Relaxed crystal structures

Tm2Re3Os (P63/mmc), relaxed in r2SCAN:
{"group": "P6_3/mmc", "cell": {"a": 5.268, "c": 8.936}, "sites": [["Tm", "4f", "1/3", "2/3", 0.0619], ["Re", "6h", 0.8293, 0.6586, 0.25], ["Os", "2a", 0, 0, 0]]}

Re2OsB6 (P63/mmc), relaxed in r2SCAN:
{"group": "P6_3/mmc", "cell": {"a": 2.909, "c": 22.211}, "sites": [["Os", "2c", "1/3", "2/3", 0.25], ["Re", "4f", "1/3", "2/3", 0.5842], ["B", "4f", "1/3", "2/3", 0.3503], ["B", "4f", "1/3", "2/3", 0.484], ["B", "4f", "1/3", "2/3", 0.6832]]}

ReOs3B4 (P-6m2), relaxed in r2SCAN:
{"group": "P-6m2", "cell": {"a": 5.764, "c": 2.883}, "sites": [["Re", "1a", 0, 0, 0], ["Os", "3j", 0.5004, 0.4996, 0], ["B", "3k", 0.1667, 0.8333, 0.5], ["B", "1f", "2/3", "1/3", 0.5]]}

ReOs3B4 (P-6m2), relaxed in r2SCAN:
{"group": "P-6m2", "cell": {"a": 2.882, "c": 11.539}, "sites": [["Re", "1a", 0, 0, 0], ["Os", "2g", 0, 0, 0.2515], ["Os", "1b", 0, 0, 0.5], ["B", "2h", "1/3", "2/3", 0.1273], ["B", "2h", "1/3", "2/3", 0.3758]]}

Ti2ReOs (Fm-3m), relaxed in PBEsol:
{"group": "Fm-3m", "cell": {"a": 6.143}, "sites": [["Ti", "8c", 0.25, 0.25, 0.25], ["Re", "4a", 0, 0, 0], ["Os", "4b", 0.5, 0.5, 0.5]]}

Ti4ReOs3 (Im-3m), relaxed in r2SCAN:
{"group": "Im-3m", "cell": {"a": 6.169}, "sites": [["Ti", "8c", 0.25, 0.25, 0.25], ["Re", "2a", 0, 0, 0], ["Os", "6b", 0, 0.5, 0.5]]}

V4Re3Os (Im-3m), relaxed in PBEsol:
{"group": "Im-3m", "cell": {"a": 6.002}, "sites": [["V", "8c", 0.25, 0.25, 0.25], ["Os", "2a", 0, 0, 0], ["Re", "6b", 0, 0.5, 0.5]]}

Ti5ReOs4 (R-3m), relaxed in r2SCAN:
{"group": "R-3m", "cell": {"a": 4.36, "c": 26.719}, "sites": [["Re", "3a", 0, 0, 0], ["Ti", "6c", 0, 0, 0.0997], ["Os", "6c", 0, 0, 0.1997], ["Ti", "6c", 0, 0, 0.3003], ["Os", "6c", 0, 0, 0.4007], ["Ti", "3b", 0, 0, 0.5]]}

Hf5ReOs4 (R-3m), relaxed in PBEsol:
{"group": "R-3m", "cell": {"a": 4.564, "c": 27.932}, "sites": [["Re", "3a", 0, 0, 0], ["Hf", "6c", 0, 0, 0.0998], ["Os", "6c", 0, 0, 0.1997], ["Hf", "6c", 0, 0, 0.3002], ["Os", "6c", 0, 0, 0.4006], ["Hf", "3b", 0, 0, 0.5]]}

Zr5ReOs4 (R-3m), relaxed in PBEsol:
{"group": "R-3m", "cell": {"a": 4.597, "c": 28.127}, "sites": [["Re", "3a", 0, 0, 0], ["Zr", "6c", 0, 0, 0.0998], ["Os", "6c", 0, 0, 0.1997], ["Zr", "6c", 0, 0, 0.3002], ["Os", "6c", 0, 0, 0.4006], ["Zr", "3b", 0, 0, 0.5]]}

Zr5ReOs4 (R-3m), relaxed in r2SCAN:
{"group": "R-3m", "cell": {"a": 4.632, "c": 28.367}, "sites": [["Re", "3a", 0, 0, 0], ["Zr", "6c", 0, 0, 0.0997], ["Os", "6c", 0, 0, 0.1997], ["Zr", "6c", 0, 0, 0.3002], ["Os", "6c", 0, 0, 0.4006], ["Zr", "3b", 0, 0, 0.5]]}

Zr5ReOs4 (P4/mmm), no spin, relaxed in r2SCAN:
{"group": "P4/mmm", "cell": {"a": 3.272, "c": 16.428}, "sites": [["Re", "1a", 0, 0, 0], ["Os", "2g", 0, 0, 0.2023], ["Os", "2g", 0, 0, 0.4007], ["Zr", "2h", 0.5, 0.5, 0.0993], ["Zr", "2h", 0.5, 0.5, 0.2995], ["Zr", "1d", 0.5, 0.5, 0.5]]}

Zr5ReOs4 (C2/m), relaxed in r2SCAN:
{"group": "C2/m", "cell": {"a": 15.359, "b": 4.633, "c": 5.672, "beta": 119.47}, "sites": [["Re", "2a", 0, 0, 0], ["Os", "4i", 0.2004, 0, 0.601], ["Os", "4i", 0.3997, 0, 0.2001], ["Zr", "4i", 0.1996, 0, 0.0999], ["Zr", "4i", 0.4004, 0, 0.7011], ["Zr", "2c", 0, 0, 0.5]]}

Zr5ReOs4 (P4/m), relaxed in r2SCAN:
{"group": "P4/m", "cell": {"a": 7.331, "c": 3.27}, "sites": [["Re", "1a", 0, 0, 0], ["Os", "4j", 0.2008, 0.4007, 0], ["Zr", "4k", 0.2989, 0.0994, 0.5], ["Zr", "1d", 0.5, 0.5, 0.5]]}
